Relaxed crystal structures

Y2MgFeO6 (P21/c), relaxed in r2SCAN+U:
{"group": "P2_1/n", "cell": {"a": 5.255, "b": 5.684, "c": 7.445, "beta": 90.52}, "sites": [["Y", "4e", 0.9792, 0.0765, 0.2495], ["Fe", "2c", 0, 0.5, 0], ["Mg", "2b", 0.5, 0, 0], ["O", "4e", 0.109, 0.4637, 0.2378], ["O", "4e", 0.7052, 0.3201, 0.0497], ["O", "4e", 0.1918, 0.1908, 0.9394]]}

La2CuFeO6 (R-3), relaxed in HSE06:
{"group": "R-3", "cell": {"a": 5.53, "c": 13.266}, "sites": [["La", "6c", 0, 0, 0.2506], ["Fe", "3a", 0, 0, 0], ["Cu", "3b", 0, 0, 0.5], ["O", "18f", 0.5632, -0.0001, 0.2501]]}

Ca2CoFeO6 (P21/c), relaxed in r2SCAN+U:
{"group": "P2_1/n", "cell": {"a": 5.329, "b": 5.404, "c": 7.384, "beta": 89.44}, "sites": [["Ca", "4e", 0.991, 0.0437, 0.2496], ["Fe", "2c", 0, 0.5, 0], ["Co", "2b", 0.5, 0, 0], ["O", "4e", 0.07, 0.4863, 0.2545], ["O", "4e", 0.7197, 0.2977, 0.0372], ["O", "4e", 0.2008, 0.2195, 0.9628]]}
